Relaxed structures from a DFT study of the aqueous equilibrium [Ge(OH)4] + C2H6O2 ⇌ [Ge(C2H5O2)(OH)3] + H2O; ligand, in any protonation state: ethylene glycol

They can include metastable forms and fragments. Learned potentials proposed many of the starting structures.

A dissolved species (2 C, 1 Ge, 8 H and 5 O atoms, singlet), relaxed in B3LYP-D4 in a continuum of water:
16
pbc="F F F"
Ge -0.036 0.994 -1.148
O 0.488 1.023 0.548
C 0.803 -0.163 1.294
C -0.426 -0.969 1.675
O -1.093 -1.545 0.546
H 1.511 -0.795 0.73
H 1.304 0.17 2.216
H -0.125 -1.759 2.383
H -1.164 -0.32 2.169
O 1.198 0.04 -2.007
O -1.681 0.371 -1.361
O -0.152 2.668 -1.716
H -0.527 -2.228 0.153
H -1.753 -0.407 -0.759
H 0.717 3.093 -1.804
H 0.936 -0.174 -2.918

A dissolved species (2 C, 1 Ge, 8 H and 5 O atoms, singlet), relaxed in B3LYP-D4 in a continuum of water:
16
pbc="F F F"
Ge -0.658 -0.327 -0.088
O 0.718 0.828 -0.307
C 1.955 0.2 0.066
C 1.651 -0.875 1.114
O 0.447 -1.536 0.725
H 2.414 -0.254 -0.83
H 2.634 0.967 0.468
H 2.471 -1.607 1.172
H 1.521 -0.411 2.109
O -1.24 -1.394 -1.394
O -1.799 -0.04 1.259
O -1.68 1.305 -1.215
H -1.871 -0.958 -1.988
H -2.488 0.609 1.046
H -2.653 1.299 -1.22
H -1.423 2.195 -0.918

A dissolved species (2 C, 1 Ge, 6 H and 4 O atoms, singlet), relaxed in B3LYP-D4 in a continuum of water:
13
pbc="F F F"
Ge -0.577 -0.11 0.874
O 1.12 0.385 0.583
C 1.438 0.086 -0.793
C 0.156 0.217 -1.623
O -0.935 -0.35 -0.864
H 1.839 -0.94 -0.856
H 2.204 0.795 -1.137
H 0.242 -0.331 -2.572
H -0.065 1.277 -1.833
O -1.388 1.231 1.692
O -0.848 -1.655 1.69
H -2.17 0.948 2.197
H -1.017 -1.554 2.642

A dissolved species (2 C, 1 Ge, 8 H and 5 O atoms, singlet), relaxed in B3LYP-D4 in a continuum of water:
16
pbc="F F F"
Ge 0.184 0.093 -1.474
O 0.15 1.089 1.109
C -0.543 -0.007 1.717
C -0.128 -1.261 0.979
O -0.459 -1.189 -0.413
H -0.274 -0.099 2.783
H -1.632 0.145 1.635
H 0.957 -1.427 1.099
H -0.66 -2.128 1.396
O 1.866 0.535 -1.09
O -0.93 1.455 -1.719
O 0.193 -0.579 -3.117
H 0.75 -1.37 -3.19
H 1.895 0.889 -0.184
H -1.095 1.927 -0.887
H -0.273 1.926 1.355

A dissolved species with 12 outer waters (2 C, 1 Ge, 32 H and 17 O atoms, singlet), relaxed in B3LYP-D4 in a continuum of water:
52
pbc="F F F"
Ge 1.36 -0.946 0.329
O 0.101 0.26 3.835
C -0.596 -0.974 3.686
C 0.058 -1.913 2.69
O -0.032 -1.396 1.356
H -0.613 -1.48 4.666
H -1.64 -0.779 3.389
H 1.109 -2.087 2.969
H -0.468 -2.881 2.718
O 2.889 -1.192 1.177
O 1.135 0.727 -0.217
O 1.294 -1.874 -1.169
H 1.189 -2.857 -1.013
H 2.941 -0.553 1.945
H 1.406 1.414 0.463
H -0.312 0.952 3.266
O -2.435 -1.119 0.006
H -1.654 -1.295 0.578
H -2.117 -1.381 -0.89
O -1.228 -1.766 -2.403
H -0.305 -1.678 -2.077
H -1.342 -1.093 -3.12
O 0.833 -4.477 -0.809
H 1.507 -5.061 -1.189
H 0.033 -4.588 -1.383
O 1.895 4.41 -0.646
H 1.224 5.109 -0.678
H 1.623 3.761 -1.344
O 1.688 2.699 1.488
H 0.776 2.759 1.85
H 1.764 3.41 0.804
O -0.929 2.294 2.327
H -1.575 2.885 2.741
H -1.306 2.04 1.446
O -1.654 0.149 -4.309
H -0.928 0.229 -4.945
H -1.65 1 -3.806
O -1.59 2.404 -2.749
H -1.72 2.118 -1.808
H -2.167 3.17 -2.886
O 2.734 0.642 3.142
H 1.823 0.429 3.463
H 2.592 1.442 2.596
O -1.559 1.47 -0.2
H -2.016 0.593 -0.13
H -0.61 1.216 -0.278
O -1.44 -4.476 -2.341
H -1.339 -4.876 -3.217
H -1.432 -3.498 -2.497
O 1.205 2.425 -2.432
H 0.249 2.518 -2.639
H 1.228 1.712 -1.757

A dissolved species with 12 outer waters (2 C, 1 Ge, 34 H and 18 O atoms, singlet), relaxed in B3LYP-D4 in a continuum of water:
55
pbc="F F F"
Ge -1.243 -1.078 -1.643
O -0.366 -1.05 1.894
C -1.535 -1.858 2.059
C -1.893 -2.546 0.754
O -2.325 -1.623 -0.239
H -1.354 -2.627 2.83
H -2.374 -1.225 2.39
H -1.029 -3.135 0.399
H -2.712 -3.258 0.957
O 0.113 -0.428 -0.646
O -2.456 0.107 -2.25
O -1.075 -2.692 -2.366
H -0.305 -2.812 -2.975
H -0.065 -0.613 0.319
H -3.051 0.369 -1.51
H -0.425 -0.221 2.442
O -0.132 -0.332 -3.307
H 0.846 -0.515 -3.319
H -0.247 0.64 -3.416
O 2.492 -0.956 -3.347
H 3.073 -0.462 -3.945
H 2.791 -0.754 -2.423
O 0.23 2.308 -0.746
H 0.197 1.319 -0.723
H -0.123 2.528 -1.633
O -3.734 0.669 0.223
H -3.3 -0.213 0.298
H -3.067 1.302 0.585
O 1.123 -3.301 -3.903
H 1.719 -2.529 -3.778
H 0.946 -3.33 -4.856
O 2.384 1.379 2.669
H 2.568 1.776 1.788
H 2.476 0.411 2.514
O -0.847 1.293 5.883
H -0.577 0.46 6.301
H -0.364 1.977 6.375
O 2.83 2.255 0.043
H 3.394 2.992 -0.233
H 1.929 2.44 -0.325
O -1.825 2.456 1.159
H -1.137 2.491 0.456
H -1.344 2.082 1.933
O 2.807 -0.462 -0.706
H 1.816 -0.486 -0.724
H 3.002 0.481 -0.509
O -0.307 1.291 3.17
H 0.668 1.42 3.039
H -0.466 1.307 4.142
O -1.062 2.254 -3.227
H -1.406 2.77 -3.972
H -1.797 1.671 -2.924
O 2.424 -1.358 1.993
H 2.671 -1.166 1.063
H 1.444 -1.415 1.971
